Relaxed surfaces of EuThSe2 (R-3m)

Miller indices refer to the conventional cell with roughly a = 4.3 Å, c = 20.9 Å. A slab's termination, or an adsorbate's site, needn't be the most stable one. Unless it was free, the lattice is the bulk crystal's, which may come from another functional.

A (10-14) slab (4 Eu, 8 Se and 4 Th atoms, net moment 27.7 μB), relaxed in r2SCAN:
16
Lattice="4.1643 0 0 0 8.6346 0 0 0 24.6128" pbc="T T F"
Se 0 4.533 7.464
Se 0 0.271 7.684
Eu 2.082 6.648 7.888
Th 2.082 2.465 8.071
Th 0 4.219 10.587
Eu 0 8.618 10.731
Se 2.082 2.078 10.941
Se 2.082 6.414 10.891
Se 0 4.229 13.722
Se 0 8.565 13.672
Eu 2.082 2.025 13.882
Th 2.082 6.424 14.026
Th 0 8.178 16.542
Eu 0 3.995 16.724
Se 2.082 1.737 16.928
Se 2.082 6.11 17.149

A (10-17) slab (10 Eu, 20 Se and 10 Th atoms, net moment 71.2 μB), relaxed in r2SCAN:
40
Lattice="4.1643 0 0 0 22.1128 0 0 0 27.3164" pbc="T T F"
Eu 0 21.988 7.975
Se 2.082 19.903 8.158
Se 0 8.825 8.349
Th 2.082 6.995 9.175
Se 0 4.831 9.272
Th 0 18.135 9.326
Se 2.082 15.94 9.485
Eu 2.082 2.737 10.027
Eu 0 13.813 10.241
Se 2.082 11.707 10.663
Se 0 0.678 10.771
Th 0 9.627 11.238
Th 2.082 20.616 11.257
Se 2.082 7.583 11.963
Se 0 18.611 12.153
Eu 0 5.478 12.305
Eu 2.082 16.509 12.526
Se 2.082 3.404 13.026
Se 0 14.454 13.108
Th 0 1.334 13.658
Th 2.082 12.39 13.658
Se 0 10.326 14.208
Se 2.082 21.376 14.29
Eu 2.082 8.272 14.791
Eu 0 19.302 15.012
Se 0 6.17 15.163
Se 2.082 17.197 15.353
Th 2.082 4.164 16.059
Th 0 15.153 16.079
Se 0 1.99 16.546
Se 2.082 13.074 16.653
Eu 0 10.967 17.075
Eu 2.082 22.043 17.289
Se 2.082 8.84 17.832
Th 0 6.645 17.99
Se 0 19.949 18.045
Th 2.082 17.786 18.141
Se 0 15.955 18.967
Se 2.082 4.877 19.158
Eu 0 2.792 19.342

A (0001) slab (4 Eu, 8 Se and 4 Th atoms, net moment 28.9 μB), relaxed in r2SCAN:
16
Lattice="4.1643 0 0 0 7.2127 0 0 0 29.9635" pbc="T T F"
Eu 0 0.134 7.996
Se 2.082 5.862 9.409
Se 0 2.436 9.764
Th 0 4.957 11.34
Th 2.082 0.997 11.372
Se 2.082 3.572 13.074
Se 0 0.017 13.288
Eu 0 2.446 14.981
Eu 2.082 5.969 14.982
Se 2.082 1.186 16.675
Se 0 4.843 16.89
Th 0 0.205 18.591
Th 2.082 3.457 18.624
Se 2.082 5.979 20.199
Se 0 2.553 20.555
Eu 2.082 1.068 21.968

A (10-17) slab (5 Eu, 10 Se and 5 Th atoms, net moment 35.8 μB), relaxed in r2SCAN with the first 8 atoms held:
20
Lattice="4.1643 0 0 -2.0821 11.0564 0 0 0 26.7361" pbc="T T F"
Th 0 9.645 11.319
Se 2.082 7.564 11.908
Eu 0 5.49 12.489
Se 2.082 3.415 13.069
Th 0 1.334 13.658
Se 0 10.308 14.248
Eu 2.082 8.234 14.828
Se 0 6.16 15.408
Eu 0 0.002 7.968
Se 0 8.989 8.145
Th 2.082 7.144 9.15
Se 0 4.981 9.397
Eu 2.082 2.836 10.093
Se 0 0.75 10.766
Th 2.082 4.102 16.065
Se 0 2.039 16.651
Eu 0 11.009 17.107
Se 2.082 8.949 17.924
Th 0 6.795 18.146
Se 2.082 4.967 18.955

A (1 0 -1 10) slab (6 Eu, 12 Se and 6 Th atoms, net moment 41.8 μB), relaxed in r2SCAN:
24
Lattice="4.1643 0 0 0 13.998 0 0 0 26.7164" pbc="T T F"
Se 0 2.696 7.821
Eu 0 7.649 8.759
Th 2.082 1.045 8.98
Se 0 12.902 9.418
Se 2.082 5.8 9.785
Eu 2.082 10.927 10.449
Th 0 3.79 10.597
Se 0 8.982 11.336
Se 2.082 1.963 11.715
Eu 0 13.954 12.323
Th 2.082 7.158 12.541
Se 2.082 11.975 13.312
Se 0 5.12 13.404
Th 0 9.937 14.175
Eu 2.082 3.141 14.393
Se 0 1.134 15.001
Se 2.082 8.113 15.38
Th 2.082 13.306 16.119
Eu 0 6.168 16.268
Se 0 11.295 16.931
Se 2.082 4.194 17.299
Th 0 2.052 17.736
Eu 2.082 9.446 17.958
Se 2.082 0.401 18.895
